Relaxed structures from a DFT study of interstitial O in amorphous Ga2O3

They can include metastable forms and reference structures, such as a clean host or a free molecule. Learned potentials proposed many of the starting structures, and made any amorphous part.

A periodic cell (Ga72O109, charge -2), relaxed in HSE06:
181
Lattice="12.7443 0 0 0 12.7443 0 0 0 12.7443" pbc="T T T"
O 3.42 11.067 0.241
Ga 7.873 12.026 0.28
O 4.24 3.86 0.411
O 0.934 12.404 0.505
O 10.912 3.849 0.686
O 9.725 7.669 0.718
O 8.904 10.463 0.663
Ga 1.651 10.686 0.652
O 6.21 11.27 0.735
O 1.07 2.975 0.783
O 1.734 5.423 0.817
Ga 7.974 7.048 0.803
Ga 11.815 12.33 0.8
O 7.733 5.27 0.949
O 5.16 6.322 0.941
Ga 8.693 3.644 1.108
Ga 5.907 4.498 1.142
Ga 5.941 9.492 1.144
O 12.646 7.474 1.334
Ga 1.993 1.261 1.423
O 11.136 1.117 1.513
O 6.885 2.929 1.463
O 8.344 0.496 1.58
Ga 12.119 2.754 1.626
Ga 2.758 4.035 1.586
O 11.538 10.711 1.695
Ga 4.481 11.81 1.675
O 7.017 8.236 1.892
Ga 10.939 7.293 2.001
O 3.059 7.693 2.091
Ga 1.478 6.698 2.158
O 1.477 9.948 2.336
O 5.399 0.459 2.433
O 3.201 2.475 2.37
Ga 9.688 10.378 2.362
Ga 6.96 1.412 2.469
O 4.684 10.1 2.463
O 2.94 12.624 2.572
O 9.328 3.078 2.706
Ga 4.503 6.497 2.729
O 0.806 1.424 2.941
Ga 9.657 1.084 2.958
O 5.582 4.933 3.006
O 2.953 5.318 3.049
Ga 3.111 9.295 2.995
O 10.646 8.822 3.094
O 12.104 3.746 3.209
O 10.394 6.108 3.182
Ga 12.523 10.101 3.194
Ga 4.136 1.372 3.442
Ga 10.381 4.341 3.562
O 8.061 10.056 3.558
O 9.937 11.863 3.56
O 0.838 6.573 3.938
Ga 6.959 8.555 3.865
O 7.935 1.106 4.007
O 5.263 7.717 3.963
O 0.044 11.723 3.967
Ga 1.588 0.097 4.179
O 10.84 1.577 4.311
O 5.64 2.2 4.306
O 8.242 7.281 4.35
Ga 0.076 2.578 4.492
Ga 5.607 4.005 4.571
Ga 9.92 8.032 4.674
O 2.949 9.043 4.746
Ga 2.135 5.396 4.781
Ga 11.659 0.084 4.875
O 12.612 9.245 4.894
Ga 8.907 11.102 4.917
O 3.082 1.277 4.973
O 1.64 3.62 5.08
O 9.365 4.475 5.147
O 2.488 11.601 5.332
Ga 6.775 0.926 5.426
Ga 0.037 7.332 5.443
O 0.445 1.026 5.497
Ga 8.137 5.824 5.552
O 9.898 9.673 5.554
O 3.236 6.622 5.721
Ga 4.412 8.159 5.681
O 4.198 4.171 5.802
O 6.599 4.932 5.791
O 6.347 9.303 5.796
O 5.337 12.364 5.78
O 10.98 7.031 5.853
O 11.892 3.546 5.966
O 7.828 12.038 6.03
Ga 1.938 9.954 6.087
Ga 2.987 2.8 6.166
O 10.853 11.937 6.304
Ga 11.588 10.129 6.37
Ga 3.599 12.732 6.361
O 0.934 5.746 6.495
Ga 10.175 3.564 6.556
Ga 6.386 11.013 6.558
O 1.004 8.19 6.848
O 8.429 7.047 6.934
O 5.527 7.162 6.903
O 6.909 1.954 6.951
Ga 0.432 4.09 7.134
Ga 5.045 5.352 7.09
O 3.432 9.281 7.138
O 0.497 10.76 7.14
O 3.994 1.637 7.294
O 9.753 1.941 7.252
Ga 2.312 6.807 7.35
Ga 7.036 8.23 7.351
Ga 10.675 0.352 7.732
O 2 3.277 7.725
Ga 10.173 6.845 7.717
O 9.679 4.88 7.801
O 11.143 8.955 7.781
O 8.119 9.885 7.938
O 2.794 11.968 7.977
O 3.529 5.678 8.235
O 5.637 10.823 8.24
Ga 8.129 1.458 8.264
Ga 5.411 2.247 8.263
O 12.372 0.688 8.382
O 5.689 4.106 8.413
Ga 0.925 12.038 8.427
Ga 12.738 8.111 8.468
Ga 3.829 10.48 8.475
O 11.834 6.497 8.613
O 12.287 3.766 8.73
O 9.211 0.069 8.838
Ga 9.75 9.64 8.957
O 1.812 7.285 9.141
O 6.372 0.927 9.17
O 6.589 8.283 9.238
O 9.501 7.709 9.315
Ga 8.904 4.403 9.396
Ga 2.533 3.067 9.489
Ga 7.031 10.099 9.521
O 10.905 11.106 9.452
O 8.154 2.75 9.613
Ga 12.444 2.132 9.709
O 0.393 9.263 9.805
O 7.569 5.575 9.865
O 4.189 2.537 10.036
Ga 11.896 5.213 9.984
Ga 3.055 6.067 10.022
O 1.472 1.68 10.087
Ga 7.897 7.346 10.137
O 3.484 9.635 10.084
Ga 5.946 4.719 10.152
O 0.991 11.782 10.312
Ga 5.577 0.016 10.5
O 8.697 10.001 10.534
O 10.904 1.636 10.628
O 2.18 4.533 10.616
O 10.212 4.727 10.607
Ga 1.99 8.676 10.557
O 3.833 12.196 10.555
Ga 10.002 12.631 10.592
O 4.839 6.063 10.721
Ga 12.158 10.607 10.763
O 6.093 11.005 10.834
Ga 2.243 0.282 11.098
O 12.456 3.635 11.173
Ga 7.477 2.086 11.34
O 12.706 6.265 11.419
O 8.35 0.181 11.467
O 6.222 3.575 11.522
O 2.767 7.272 11.525
Ga 4.398 10.469 11.485
Ga 10.629 3.216 11.718
O 11.194 9.069 11.654
O 5.912 1.119 11.946
Ga 4.537 2.459 11.941
O 7.843 7.877 11.888
O 11.217 11.876 11.864
Ga 0.935 4.632 12.104
Ga 9.366 9.147 12.107
O 8.868 2.833 12.243
Ga 4.463 7.143 12.223
O 1.085 9.375 12.199
Ga 12.511 7.925 12.257
O 5.032 8.893 12.397
O 3.023 1.281 12.488
